Relaxed structures from a DFT study of the bcc Mo(110) / 2.6 O atoms per nm² / fcc Cu(111) junction

They can include metastable forms and reference structures, such as a clean host or a free molecule. Learned potentials proposed many of the starting structures, and made any amorphous part.

The stack (Cu70Mo55O2), relaxed in r2SCAN under constraints:
127
Lattice="6.7783 0 0 -0.1807 11.4159 0 0 0 33" pbc="T T F"
Mo 2.149 0.519 6.5
Mo 6.446 1.557 6.5
Mo 3.964 2.595 6.5
Mo 1.483 3.632 6.5
Mo 5.78 4.67 6.5
Mo 3.299 5.708 6.5
Mo 0.818 6.746 6.5
Mo 5.115 7.784 6.5
Mo 2.633 8.821 6.5
Mo 0.152 9.859 6.5
Mo 4.449 10.897 6.5
Mo 0 0 8.729
Mo 4.297 1.038 8.729
Mo 1.816 2.076 8.729
Mo 6.113 3.113 8.729
Mo 3.632 4.151 8.729
Mo 1.15 5.189 8.729
Mo 5.447 6.227 8.729
Mo 2.966 7.265 8.729
Mo 0.485 8.302 8.729
Mo 4.782 9.34 8.729
Mo 2.301 10.378 8.729
Mo 2.148 0.528 10.941
Mo 2.625 8.82 10.934
Mo 0.141 9.864 10.931
Mo 4.447 10.898 10.936
Mo 6.447 1.565 10.959
Mo 3.971 2.601 10.962
Mo 1.498 3.644 10.983
Mo 5.788 4.669 10.987
Mo 3.301 5.694 10.973
Mo 0.82 6.737 10.958
Mo 5.112 7.778 10.952
Mo 4.285 1.031 13.188
Mo 1.811 2.054 13.195
Mo 6.146 3.067 13.195
Mo 3.718 4.149 13.237
Mo 1.163 5.168 13.241
Mo 5.456 6.275 13.194
Mo 2.967 7.29 13.181
Mo 0.467 8.315 13.173
Mo 4.762 9.364 13.158
Mo 2.283 10.38 13.15
Mo 6.586 11.394 13.172
O 3.943 4.265 15.323
O 1.316 5.143 15.328
Mo 2.142 0.366 15.424
Mo 6.427 1.45 15.434
Mo 5.896 4.758 15.383
Mo 3.252 6.11 15.428
Mo 0.708 7.077 15.416
Mo 5.053 7.908 15.431
Mo 2.612 8.954 15.394
Mo 0.092 9.92 15.415
Mo 4.428 10.823 15.421
Mo 3.951 2.27 15.458
Mo 1.461 3.137 15.504
Cu 3.587 0.417 17.693
Cu 1.096 1.246 17.713
Cu 2.032 7.667 17.684
Cu 6.42 8.531 17.677
Cu 4.01 9.348 17.664
Cu 1.568 10.178 17.656
Cu 5.884 11.029 17.673
Cu 5.378 2.054 17.783
Cu 2.911 2.836 17.85
Cu 0.426 3.654 17.837
Cu -0.055 6.086 17.794
Cu 4.383 6.863 17.767
Cu 4.82 4.452 17.875
Cu 2.39 5.246 17.9
Cu 2.103 0.154 19.78
Cu 6.435 0.964 19.811
Cu 0.552 7.494 19.801
Cu 4.907 8.303 19.787
Cu 2.472 9.119 19.766
Cu 0.036 9.938 19.769
Cu 4.371 10.747 19.775
Cu 3.985 1.766 19.855
Cu 1.522 2.592 19.873
Cu 5.865 3.4 19.903
Cu 3.439 4.213 19.906
Cu 0.991 5.042 19.886
Cu 5.37 5.861 19.884
Cu 2.961 6.681 19.854
Cu 5.008 0.714 21.89
Cu 2.562 1.531 21.899
Cu 0.124 2.343 21.917
Cu 4.463 3.161 21.929
Cu 2.027 3.984 21.924
Cu 6.378 4.801 21.928
Cu 3.951 5.622 21.919
Cu 1.526 6.442 21.902
Cu 5.883 7.261 21.891
Cu 3.45 8.078 21.881
Cu 1.018 8.887 21.87
Cu 5.362 9.698 21.866
Cu 2.922 10.51 21.863
Cu 0.487 11.32 21.872
Cu 3.579 0.487 23.953
Cu 1.146 1.303 23.953
Cu 5.49 2.118 23.953
Cu 3.057 2.934 23.953
Cu 0.623 3.749 23.953
Cu 4.967 4.565 23.953
Cu 2.534 5.38 23.953
Cu 0.1 6.195 23.953
Cu 4.445 7.011 23.953
Cu 2.011 7.826 23.953
Cu 6.355 8.642 23.953
Cu 3.922 9.457 23.953
Cu 1.488 10.272 23.953
Cu 5.832 11.088 23.953
Cu 2.149 0.253 26.018
Cu 6.493 1.068 26.018
Cu 4.059 1.884 26.018
Cu 1.626 2.699 26.018
Cu 5.97 3.514 26.018
Cu 3.537 4.33 26.018
Cu 1.103 5.145 26.018
Cu 5.447 5.961 26.018
Cu 3.014 6.776 26.018
Cu 0.58 7.591 26.018
Cu 4.925 8.407 26.018
Cu 2.491 9.222 26.018
Cu 0.057 10.038 26.018
Cu 4.402 10.853 26.018

The stack (Cu67Mo55O2), relaxed in r2SCAN under constraints:
124
Lattice="6.7783 0 0 -0.1807 11.4159 0 0 0 33" pbc="T T F"
Mo 2.149 0.519 6.5
Mo 6.446 1.557 6.5
Mo 3.964 2.595 6.5
Mo 1.483 3.632 6.5
Mo 5.78 4.67 6.5
Mo 3.299 5.708 6.5
Mo 0.818 6.746 6.5
Mo 5.115 7.784 6.5
Mo 2.633 8.821 6.5
Mo 0.152 9.859 6.5
Mo 4.449 10.897 6.5
Mo 0 0 8.729
Mo 4.297 1.038 8.729
Mo 1.816 2.076 8.729
Mo 6.113 3.113 8.729
Mo 3.632 4.151 8.729
Mo 1.15 5.189 8.729
Mo 5.447 6.227 8.729
Mo 2.966 7.265 8.729
Mo 0.485 8.302 8.729
Mo 4.782 9.34 8.729
Mo 2.301 10.378 8.729
Mo 2.149 0.51 10.956
Mo 6.444 1.55 10.954
Mo 3.963 2.596 10.953
Mo 1.478 3.629 10.954
Mo 5.783 4.666 10.96
Mo 3.297 5.705 10.962
Mo 0.816 6.743 10.97
Mo 5.117 7.779 10.978
Mo 2.64 8.82 10.966
Mo 0.151 9.855 10.956
Mo 4.447 10.894 10.953
Mo 4.289 1.031 13.174
Mo 1.804 2.075 13.168
Mo 6.103 3.107 13.183
Mo 3.614 4.141 13.183
Mo 1.137 5.193 13.212
Mo 5.435 6.22 13.213
Mo 2.94 7.26 13.21
Mo 0.504 8.314 13.21
Mo 4.803 9.347 13.205
Mo 2.281 10.388 13.189
Mo 6.581 11.409 13.187
Mo 3.929 2.561 15.35
Mo 2.112 0.513 15.356
Mo 6.427 1.526 15.358
Mo 1.472 3.599 15.379
Mo 5.748 4.605 15.388
Mo 3.24 5.644 15.426
Mo 5.124 7.756 15.354
Mo 2.678 8.892 15.396
Mo 4.424 10.908 15.386
Mo 0.684 6.69 15.494
Mo 0.13 9.805 15.504
O 3.555 7.432 16.518
O 1.192 8.376 16.613
Cu 0.202 0.245 17.54
Cu 4.518 1.181 17.516
Cu 2.002 2.089 17.502
Cu 6.292 3.036 17.514
Cu 3.824 3.925 17.541
Cu 1.302 4.857 17.598
Cu 2.504 10.837 17.606
Cu 5.725 5.68 17.695
Cu 4.908 9.947 17.686
Cu 6.449 8.034 17.803
Cu 3.237 6.289 17.995
Cu 5.458 0.186 19.63
Cu 2.992 1.012 19.597
Cu 0.541 1.823 19.574
Cu 4.872 2.647 19.59
Cu 2.428 3.48 19.598
Cu -0.006 4.284 19.664
Cu 1.503 8.34 19.669
Cu 3.391 9.984 19.72
Cu 0.962 10.775 19.654
Cu 4.372 5.102 19.754
Cu 1.902 5.901 19.845
Cu 6.331 6.732 19.811
Cu 3.963 7.613 19.799
Cu 5.851 9.196 19.807
Cu 1.583 0.8 21.719
Cu 5.925 1.612 21.708
Cu 3.482 2.416 21.701
Cu 1.052 3.221 21.715
Cu 3.84 11.414 21.742
Cu 5.391 4.025 21.752
Cu 2.964 4.833 21.793
Cu 0.513 5.649 21.817
Cu 4.878 6.482 21.813
Cu 2.458 7.317 21.786
Cu 0.04 8.128 21.799
Cu 4.373 8.969 21.811
Cu 1.931 9.766 21.75
Cu 6.284 10.607 21.769
Cu 0.158 0.551 23.819
Cu 4.503 1.366 23.819
Cu 2.069 2.182 23.819
Cu 6.414 2.997 23.819
Cu 3.98 3.813 23.819
Cu 1.546 4.628 23.819
Cu 5.891 5.443 23.819
Cu 3.457 6.259 23.819
Cu 1.023 7.074 23.819
Cu 5.368 7.89 23.819
Cu 2.934 8.705 23.819
Cu 0.5 9.521 23.819
Cu 4.845 10.336 23.819
Cu 2.411 11.151 23.819
Cu 5.506 0.316 25.884
Cu 3.072 1.132 25.884
Cu 0.638 1.947 25.884
Cu 4.983 2.762 25.884
Cu 2.549 3.578 25.884
Cu 0.115 4.393 25.884
Cu 4.46 5.209 25.884
Cu 2.026 6.024 25.884
Cu 6.371 6.84 25.884
Cu 3.937 7.655 25.884
Cu 1.503 8.47 25.884
Cu 5.848 9.286 25.884
Cu 3.414 10.101 25.884
Cu 0.98 10.917 25.884

The stack (Cu70Mo55O2), relaxed in r2SCAN under constraints:
127
Lattice="6.7783 0 0 -0.1807 11.4159 0 0 0 33" pbc="T T F"
Mo 2.149 0.519 6.5
Mo 6.446 1.557 6.5
Mo 3.964 2.595 6.5
Mo 1.483 3.632 6.5
Mo 5.78 4.67 6.5
Mo 3.299 5.708 6.5
Mo 0.818 6.746 6.5
Mo 5.115 7.784 6.5
Mo 2.633 8.821 6.5
Mo 0.152 9.859 6.5
Mo 4.449 10.897 6.5
Mo 0 0 8.729
Mo 4.297 1.038 8.729
Mo 1.816 2.076 8.729
Mo 6.113 3.113 8.729
Mo 3.632 4.151 8.729
Mo 1.15 5.189 8.729
Mo 5.447 6.227 8.729
Mo 2.966 7.265 8.729
Mo 0.485 8.302 8.729
Mo 4.782 9.34 8.729
Mo 2.301 10.378 8.729
Mo 6.443 1.554 10.95
Mo 2.145 0.512 10.951
Mo 3.956 2.592 10.951
Mo 1.484 3.636 10.962
Mo 5.785 4.676 10.961
Mo 3.306 5.718 10.957
Mo 0.817 6.756 10.959
Mo 5.12 7.79 10.959
Mo 2.632 8.821 10.96
Mo 0.149 9.863 10.961
Mo 4.444 10.898 10.96
Mo 4.309 1.013 13.176
Mo 1.796 2.064 13.17
Mo 6.098 3.101 13.161
Mo 3.668 4.16 13.178
Mo 1.18 5.198 13.184
Mo 5.472 6.232 13.209
Mo 2.983 7.282 13.195
Mo 0.492 8.311 13.205
Mo 4.787 9.339 13.196
Mo 2.303 10.379 13.201
Mo -0.167 11.412 13.203
Mo 3.937 2.486 15.303
Mo 1.499 3.648 15.271
Mo 2.164 0.514 15.429
Mo 6.506 1.576 15.441
Mo 5.95 4.766 15.426
Mo 3.357 5.819 15.421
Mo 0.861 6.793 15.426
Mo 5.116 7.805 15.422
Mo 2.654 8.849 15.407
Mo 0.143 9.893 15.405
Mo 4.453 10.892 15.404
O 3.091 4.007 16.45
O 5.435 3.065 16.499
Cu 2.1 7.571 17.708
Cu 6.49 8.376 17.657
Cu 4.06 9.204 17.653
Cu 1.589 10.032 17.66
Cu 5.895 10.844 17.698
Cu 3.574 0.226 17.75
Cu 1.092 1.05 17.791
Cu 0.059 5.93 17.793
Cu 4.47 6.75 17.771
Cu 0.562 3.485 17.902
Cu 5.407 1.765 18.003
Cu 2.922 2.595 17.954
Cu 4.913 4.382 18.045
Cu 2.397 5.189 17.951
Cu 3.457 7.825 19.839
Cu 1.031 8.631 19.81
Cu 5.391 9.415 19.804
Cu 2.943 10.22 19.822
Cu 0.503 11.038 19.842
Cu 5.013 0.404 19.917
Cu 2.571 1.232 19.918
Cu 0.135 2.073 19.943
Cu 1.498 6.219 19.922
Cu 5.872 7.002 19.862
Cu 4.447 2.9 19.978
Cu 2.022 3.729 19.965
Cu 6.388 4.55 19.966
Cu 3.922 5.393 19.962
Cu 6.369 8.38 21.934
Cu 3.937 9.196 21.931
Cu 1.497 10.003 21.936
Cu 3.577 0.205 21.966
Cu 1.138 1.02 21.969
Cu 5.477 1.837 21.987
Cu 3.034 2.656 21.995
Cu 0.602 3.477 21.997
Cu 4.947 4.301 21.999
Cu 2.514 5.122 21.992
Cu 0.088 5.941 21.978
Cu 4.441 6.763 21.967
Cu 2.018 7.577 21.95
Cu 5.842 10.805 21.954
Cu 6.491 0.796 24.025
Cu 4.057 1.611 24.025
Cu 1.623 2.426 24.025
Cu 5.968 3.242 24.025
Cu 3.534 4.057 24.025
Cu 1.1 4.873 24.025
Cu 5.445 5.688 24.025
Cu 3.011 6.503 24.025
Cu 0.577 7.319 24.025
Cu 4.922 8.134 24.025
Cu 2.488 8.95 24.025
Cu 0.054 9.765 24.025
Cu 4.399 10.581 24.025
Cu 1.965 11.396 24.025
Cu 5.06 0.561 26.09
Cu 2.626 1.376 26.09
Cu 0.192 2.192 26.09
Cu 4.537 3.007 26.09
Cu 2.103 3.822 26.09
Cu 6.448 4.638 26.09
Cu 4.014 5.453 26.09
Cu 1.58 6.269 26.09
Cu 5.925 7.084 26.09
Cu 3.491 7.9 26.09
Cu 1.057 8.715 26.09
Cu 5.402 9.53 26.09
Cu 2.968 10.346 26.09
Cu 0.534 11.161 26.09

The stack (Cu70Mo55O2), relaxed in r2SCAN under constraints:
127
Lattice="6.7783 0 0 -0.1807 11.4159 0 0 0 33" pbc="T T F"
Mo 2.149 0.519 6.5
Mo 6.446 1.557 6.5
Mo 3.964 2.595 6.5
Mo 1.483 3.632 6.5
Mo 5.78 4.67 6.5
Mo 3.299 5.708 6.5
Mo 0.818 6.746 6.5
Mo 5.115 7.784 6.5
Mo 2.633 8.821 6.5
Mo 0.152 9.859 6.5
Mo 4.449 10.897 6.5
Mo 0 0 8.729
Mo 4.297 1.038 8.729
Mo 1.816 2.076 8.729
Mo 6.113 3.113 8.729
Mo 3.632 4.151 8.729
Mo 1.15 5.189 8.729
Mo 5.447 6.227 8.729
Mo 2.966 7.265 8.729
Mo 0.485 8.302 8.729
Mo 4.782 9.34 8.729
Mo 2.301 10.378 8.729
Mo 3.964 2.591 10.948
Mo 1.48 3.631 10.942
Mo 5.784 4.672 10.945
Mo 3.304 5.705 10.936
Mo 0.822 6.748 10.95
Mo 2.14 0.508 10.964
Mo 6.442 1.558 10.953
Mo 5.12 7.783 10.961
Mo 2.626 8.828 10.966
Mo 0.158 9.867 10.98
Mo 4.446 10.894 10.972
Mo 6.739 0.017 13.215
Mo 4.283 1.062 13.183
Mo 1.802 2.085 13.2
Mo 6.103 3.123 13.184
Mo 3.628 4.151 13.164
Mo 1.162 5.18 13.172
Mo 5.454 6.206 13.171
Mo 2.976 7.249 13.187
Mo 0.469 8.288 13.203
Mo 4.78 9.329 13.169
Mo 2.309 10.364 13.238
Mo 0.094 9.874 15.348
O 2.121 10.311 15.343
Mo 6.358 1.608 15.448
Mo 3.963 2.675 15.427
Mo 1.45 3.721 15.42
Mo 5.786 4.653 15.412
Mo 3.325 5.576 15.414
Mo 0.85 6.676 15.409
Mo 5.155 7.599 15.414
Mo 2.687 8.403 15.425
Mo 4.405 11.177 15.415
Mo 2.077 0.883 15.455
O 5.176 9.476 16.323
Cu 2.477 2.727 17.695
Cu 0.002 3.529 17.675
Cu 4.325 4.37 17.67
Cu 1.871 5.215 17.663
Cu 6.242 6.038 17.672
Cu 3.836 6.871 17.709
Cu 3.141 0.317 17.846
Cu 0.676 1.089 17.793
Cu 4.962 1.905 17.765
Cu 1.47 7.695 17.777
Cu 5.911 8.438 17.944
Cu 1.044 10.12 17.919
Cu 5.405 10.96 17.925
Cu 3.383 9.293 17.962
Cu 1.071 2.541 19.827
Cu 5.401 3.352 19.81
Cu 2.959 4.158 19.784
Cu 0.529 4.954 19.784
Cu 4.878 5.771 19.791
Cu 2.461 6.574 19.828
Cu 1.633 0.099 19.912
Cu 5.966 0.926 19.898
Cu 3.511 1.743 19.866
Cu 0.052 7.37 19.887
Cu 4.394 8.198 19.906
Cu 1.953 9.022 19.939
Cu 6.316 9.857 19.941
Cu 3.885 10.688 19.921
Cu 4.512 0.667 21.941
Cu 2.08 1.485 21.934
Cu 6.427 2.304 21.922
Cu 3.993 3.115 21.912
Cu 1.562 3.923 21.903
Cu 5.907 4.734 21.896
Cu 3.477 5.536 21.902
Cu 1.043 6.342 21.919
Cu 5.384 7.156 21.934
Cu 2.953 7.971 21.944
Cu 0.512 8.791 21.96
Cu 4.856 9.615 21.957
Cu 2.424 10.436 21.952
Cu -0.011 11.261 21.952
Cu 3.087 0.414 23.987
Cu 0.654 1.229 23.987
Cu 4.998 2.044 23.987
Cu 2.565 2.86 23.987
Cu 0.131 3.675 23.987
Cu 4.475 4.491 23.987
Cu 2.042 5.306 23.987
Cu 6.386 6.122 23.987
Cu 3.953 6.937 23.987
Cu 1.519 7.752 23.987
Cu 5.863 8.568 23.987
Cu 3.43 9.383 23.987
Cu 0.996 10.199 23.987
Cu 5.341 11.014 23.987
Cu 1.657 0.179 26.052
Cu 6.001 0.994 26.052
Cu 3.567 1.81 26.052
Cu 1.134 2.625 26.052
Cu 5.478 3.441 26.052
Cu 3.045 4.256 26.052
Cu 0.611 5.071 26.052
Cu 4.955 5.887 26.052
Cu 2.522 6.702 26.052
Cu 0.088 7.518 26.052
Cu 4.433 8.333 26.052
Cu 1.999 9.148 26.052
Cu 6.343 9.964 26.052
Cu 3.91 10.779 26.052

The stack (Cu70Mo55O2), relaxed in r2SCAN under constraints:
127
Lattice="6.7783 0 0 -0.1807 11.4159 0 0 0 33" pbc="T T F"
Mo 2.149 0.519 6.5
Mo 6.446 1.557 6.5
Mo 3.964 2.595 6.5
Mo 1.483 3.632 6.5
Mo 5.78 4.67 6.5
Mo 3.299 5.708 6.5
Mo 0.818 6.746 6.5
Mo 5.115 7.784 6.5
Mo 2.633 8.821 6.5
Mo 0.152 9.859 6.5
Mo 4.449 10.897 6.5
Mo 0 0 8.729
Mo 4.297 1.038 8.729
Mo 1.816 2.076 8.729
Mo 6.113 3.113 8.729
Mo 3.632 4.151 8.729
Mo 1.15 5.189 8.729
Mo 5.447 6.227 8.729
Mo 2.966 7.265 8.729
Mo 0.485 8.302 8.729
Mo 4.782 9.34 8.729
Mo 2.301 10.378 8.729
Mo 2.147 0.527 10.941
Mo 2.624 8.82 10.935
Mo 0.141 9.863 10.932
Mo 4.446 10.898 10.936
Mo 6.446 1.564 10.959
Mo 3.97 2.601 10.962
Mo 1.496 3.644 10.982
Mo 5.787 4.669 10.987
Mo 3.3 5.694 10.973
Mo 0.819 6.737 10.958
Mo 5.112 7.779 10.952
Mo 4.284 1.029 13.188
Mo 1.809 2.053 13.194
Mo 6.145 3.066 13.194
Mo 3.715 4.148 13.235
Mo 1.162 5.169 13.237
Mo 5.455 6.276 13.193
Mo 2.965 7.29 13.181
Mo 0.466 8.316 13.174
Mo 4.76 9.365 13.16
Mo 2.282 10.38 13.153
Mo 6.585 11.392 13.174
O 3.942 4.264 15.319
O 1.313 5.144 15.323
Mo 2.14 0.365 15.428
Mo 6.429 1.451 15.432
Mo 5.896 4.756 15.375
Mo 3.251 6.109 15.429
Mo 0.707 7.078 15.418
Mo 5.049 7.908 15.434
Mo 2.609 8.954 15.398
Mo 0.09 9.92 15.422
Mo 4.426 10.822 15.428
Mo 3.954 2.269 15.455
Mo 1.463 3.139 15.501
Cu 3.582 0.429 17.696
Cu 1.097 1.26 17.715
Cu 2.021 7.672 17.687
Cu 6.407 8.531 17.683
Cu 3.998 9.35 17.669
Cu 1.558 10.184 17.662
Cu 5.876 11.039 17.676
Cu 5.382 2.069 17.774
Cu 2.914 2.853 17.84
Cu 0.43 3.67 17.827
Cu -0.05 6.09 17.79
Cu 4.38 6.87 17.767
Cu 4.825 4.467 17.86
Cu 2.398 5.254 17.893
Cu 4.989 0.62 19.811
Cu 2.538 1.414 19.844
Cu 5.812 7.191 19.841
Cu 3.405 7.991 19.806
Cu 0.999 8.801 19.78
Cu 5.353 9.614 19.773
Cu 2.924 10.415 19.774
Cu 0.481 11.224 19.782
Cu 0.089 2.235 19.855
Cu 4.415 3.065 19.877
Cu 1.962 3.881 19.888
Cu 6.319 4.723 19.885
Cu 3.884 5.541 19.889
Cu 1.444 6.374 19.854
Cu 3.551 0.391 21.896
Cu 1.108 1.204 21.905
Cu 5.444 2.021 21.909
Cu 3.003 2.838 21.918
Cu 0.562 3.655 21.921
Cu 4.91 4.476 21.925
Cu 2.474 5.296 21.919
Cu 0.048 6.116 21.915
Cu 4.402 6.932 21.908
Cu 1.979 7.748 21.894
Cu 6.332 8.565 21.887
Cu 3.902 9.374 21.879
Cu 1.469 10.187 21.876
Cu 5.811 10.998 21.881
Cu 2.119 0.163 23.958
Cu 6.464 0.978 23.958
Cu 4.03 1.794 23.958
Cu 1.596 2.609 23.958
Cu 5.941 3.424 23.958
Cu 3.507 4.24 23.958
Cu 1.074 5.055 23.958
Cu 5.418 5.871 23.958
Cu 2.984 6.686 23.958
Cu 0.551 7.502 23.958
Cu 4.895 8.317 23.958
Cu 2.462 9.132 23.958
Cu 0.028 9.948 23.958
Cu 4.372 10.763 23.958
Cu 5.033 0.743 26.023
Cu 2.599 1.559 26.023
Cu 0.166 2.374 26.023
Cu 4.51 3.19 26.023
Cu 2.076 4.005 26.023
Cu 6.421 4.821 26.023
Cu 3.987 5.636 26.023
Cu 1.554 6.451 26.023
Cu 5.898 7.267 26.023
Cu 3.464 8.082 26.023
Cu 1.031 8.898 26.023
Cu 5.375 9.713 26.023
Cu 2.942 10.528 26.023
Cu 0.508 11.344 26.023

One of the parted halves (CuMo54O2), relaxed in r2SCAN with the first 22 atoms held:
57
Lattice="6.7783 0 0 -0.1807 11.4159 0 0 0 33" pbc="T T F"
Mo 2.149 0.519 6.5
Mo 6.446 1.557 6.5
Mo 3.964 2.595 6.5
Mo 1.483 3.632 6.5
Mo 5.78 4.67 6.5
Mo 3.299 5.708 6.5
Mo 0.818 6.746 6.5
Mo 5.115 7.784 6.5
Mo 2.633 8.821 6.5
Mo 0.152 9.859 6.5
Mo 4.449 10.897 6.5
Mo 0 0 8.729
Mo 4.297 1.038 8.729
Mo 1.816 2.076 8.729
Mo 6.113 3.113 8.729
Mo 3.632 4.151 8.729
Mo 1.15 5.189 8.729
Mo 5.447 6.227 8.729
Mo 2.966 7.265 8.729
Mo 0.485 8.302 8.729
Mo 4.782 9.34 8.729
Mo 2.301 10.378 8.729
Mo 0.824 6.751 10.946
Mo 2.151 0.525 10.952
Mo 6.455 1.557 10.958
Mo 3.969 2.596 10.962
Mo 1.474 3.629 10.97
Mo 5.787 4.671 10.955
Mo 3.287 5.702 10.967
Mo 5.107 7.781 10.954
Mo 2.637 8.822 10.955
Mo 0.153 9.863 10.958
Mo 4.439 10.894 10.952
Mo 4.326 1.001 13.167
Mo 1.832 2.071 13.231
Mo 6.08 3.097 13.228
Mo 3.634 4.187 13.186
Mo 1.12 5.173 13.229
Mo 5.453 6.25 13.171
Mo 2.939 7.272 13.223
Mo 0.466 8.302 13.18
Mo 4.783 9.345 13.202
Mo 2.282 10.369 13.213
Mo 6.593 11.404 13.166
Cu 3.848 2.5 15.212
Mo 2.044 0.496 15.291
Mo 3.366 5.723 15.332
Mo 5.139 7.766 15.306
Mo 2.613 8.83 15.297
Mo 0.134 9.856 15.33
Mo 4.459 10.936 15.287
Mo 6.469 1.585 15.443
Mo 1.451 3.655 15.404
Mo 5.69 4.66 15.373
Mo 0.764 6.699 15.401
O 6.543 3.265 16.542
O 1.802 5.339 16.529

One of the parted halves (Cu69), relaxed in r2SCAN with the first 28 atoms held:
69
Lattice="6.7783 0 0 -0.1807 11.4159 0 0 0 33" pbc="T T F"
Cu 3.404 0.117 23.866
Cu 0.97 0.932 23.866
Cu 5.315 1.747 23.866
Cu 2.881 2.563 23.866
Cu 0.448 3.378 23.866
Cu 4.792 4.194 23.866
Cu 2.358 5.009 23.866
Cu -0.075 5.825 23.866
Cu 4.269 6.64 23.866
Cu 1.836 7.455 23.866
Cu 6.18 8.271 23.866
Cu 3.746 9.086 23.866
Cu 1.313 9.902 23.866
Cu 5.657 10.717 23.866
Cu 6.318 0.697 25.931
Cu 3.884 1.513 25.931
Cu 1.45 2.328 25.931
Cu 5.795 3.144 25.931
Cu 3.361 3.959 25.931
Cu 0.928 4.774 25.931
Cu 5.272 5.59 25.931
Cu 2.838 6.405 25.931
Cu 0.405 7.221 25.931
Cu 4.749 8.036 25.931
Cu 2.316 8.851 25.931
Cu -0.118 9.667 25.931
Cu 4.226 10.482 25.931
Cu 1.793 11.298 25.931
Cu 3.358 -0.001 17.749
Cu 6.642 5.723 17.728
Cu 4.209 6.529 17.731
Cu 1.778 7.353 17.728
Cu 6.124 8.164 17.73
Cu 3.693 8.975 17.725
Cu 1.26 9.795 17.728
Cu 5.601 10.606 17.725
Cu 0.916 0.815 17.751
Cu 5.301 1.624 17.752
Cu 0.351 3.29 17.755
Cu 4.731 4.09 17.759
Cu 2.287 4.908 17.762
Cu 3.814 1.428 19.721
Cu 1.423 2.232 19.724
Cu 3.301 3.838 19.746
Cu 6.269 0.593 19.777
Cu 5.73 3.032 19.774
Cu 0.875 4.662 19.771
Cu 5.209 5.484 19.775
Cu 2.784 6.296 19.774
Cu 0.344 7.113 19.77
Cu 4.692 7.934 19.767
Cu 2.259 8.743 19.769
Cu 6.606 9.559 19.771
Cu 4.174 10.385 19.769
Cu 1.742 11.203 19.762
Cu 4.831 0.36 21.814
Cu 2.403 1.173 21.806
Cu -0.027 1.986 21.815
Cu 4.308 2.8 21.812
Cu 1.879 3.613 21.811
Cu 6.221 4.431 21.818
Cu 3.784 5.244 21.822
Cu 1.353 6.061 21.819
Cu 5.695 6.878 21.819
Cu 3.263 7.693 21.818
Cu 0.828 8.506 21.821
Cu 5.171 9.325 21.82
Cu 2.739 10.141 21.816
Cu 0.309 10.955 21.818

One of the parted halves (Mo54O2), relaxed in r2SCAN with the first 22 atoms held:
56
Lattice="6.7783 0 0 -0.1807 11.4159 0 0 0 33" pbc="T T F"
Mo 2.149 0.519 6.5
Mo 6.446 1.557 6.5
Mo 3.964 2.595 6.5
Mo 1.483 3.632 6.5
Mo 5.78 4.67 6.5
Mo 3.299 5.708 6.5
Mo 0.818 6.746 6.5
Mo 5.115 7.784 6.5
Mo 2.633 8.821 6.5
Mo 0.152 9.859 6.5
Mo 4.449 10.897 6.5
Mo 0 0 8.729
Mo 4.297 1.038 8.729
Mo 1.816 2.076 8.729
Mo 6.113 3.113 8.729
Mo 3.632 4.151 8.729
Mo 1.15 5.189 8.729
Mo 5.447 6.227 8.729
Mo 2.966 7.265 8.729
Mo 0.485 8.302 8.729
Mo 4.782 9.34 8.729
Mo 2.301 10.378 8.729
Mo 6.438 1.553 10.944
Mo 2.633 8.824 10.949
Mo 0.148 9.862 10.949
Mo 4.45 10.899 10.937
Mo 2.155 0.531 10.967
Mo 3.965 2.599 10.973
Mo 1.479 3.638 10.971
Mo 5.776 4.67 10.959
Mo 3.294 5.7 10.952
Mo 0.834 6.737 10.973
Mo 5.116 7.774 10.951
Mo 5.456 6.223 13.138
Mo 4.319 1.053 13.216
Mo 1.784 2.085 13.206
Mo 6.143 3.124 13.204
Mo 3.614 4.142 13.23
Mo 1.15 5.185 13.236
Mo 2.994 7.269 13.203
Mo 0.49 8.301 13.201
Mo 4.775 9.357 13.191
Mo 2.319 10.392 13.186
Mo -0.173 11.406 13.169
Mo 2.159 0.481 15.271
Mo 3.963 2.492 15.268
Mo 3.426 5.836 15.328
Mo 0.707 6.753 15.324
Mo 5.191 7.804 15.29
Mo 0.182 9.92 15.287
Mo 4.469 10.876 15.301
Mo 6.473 1.572 15.37
Mo 5.737 4.718 15.402
Mo 2.657 8.796 15.397
O 5.641 3.024 16.466
O 2.307 7.09 16.507

One of the parted halves (Mo54O2), relaxed in r2SCAN with the first 22 atoms held:
56
Lattice="6.7783 0 0 -0.1807 11.4159 0 0 0 33" pbc="T T F"
Mo 2.149 0.519 6.5
Mo 6.446 1.557 6.5
Mo 3.964 2.595 6.5
Mo 1.483 3.632 6.5
Mo 5.78 4.67 6.5
Mo 3.299 5.708 6.5
Mo 0.818 6.746 6.5
Mo 5.115 7.784 6.5
Mo 2.633 8.821 6.5
Mo 0.152 9.859 6.5
Mo 4.449 10.897 6.5
Mo 0 0 8.729
Mo 4.297 1.038 8.729
Mo 1.816 2.076 8.729
Mo 6.113 3.113 8.729
Mo 3.632 4.151 8.729
Mo 1.15 5.189 8.729
Mo 5.447 6.227 8.729
Mo 2.966 7.265 8.729
Mo 0.485 8.302 8.729
Mo 4.782 9.34 8.729
Mo 2.301 10.378 8.729
Mo 3.306 5.711 10.945
Mo 5.114 7.781 10.937
Mo 2.637 8.818 10.949
Mo 0.152 9.856 10.949
Mo 2.132 0.527 10.973
Mo 6.451 1.565 10.952
Mo 3.969 2.594 10.959
Mo 1.487 3.627 10.971
Mo 5.779 4.665 10.973
Mo 0.811 6.733 10.967
Mo 4.447 10.906 10.951
Mo 4.288 1.041 13.138
Mo 1.816 2.079 13.237
Mo 6.13 3.122 13.231
Mo 3.601 4.14 13.204
Mo 1.182 5.179 13.206
Mo 5.426 6.211 13.217
Mo 2.958 7.274 13.17
Mo 0.466 8.289 13.186
Mo 4.789 9.323 13.191
Mo 2.296 10.378 13.202
Mo 6.57 11.412 13.203
Mo 2.26 0.511 15.324
Mo 6.318 1.427 15.328
Mo 5.78 4.773 15.268
Mo 0.808 6.783 15.273
Mo 5.097 7.804 15.302
Mo 2.603 8.76 15.286
Mo 4.374 10.876 15.291
Mo 4.008 2.547 15.402
Mo 3.271 5.693 15.37
Mo 0.129 9.885 15.399
O 0.66 0.172 16.508
O 4.1 4.241 16.465
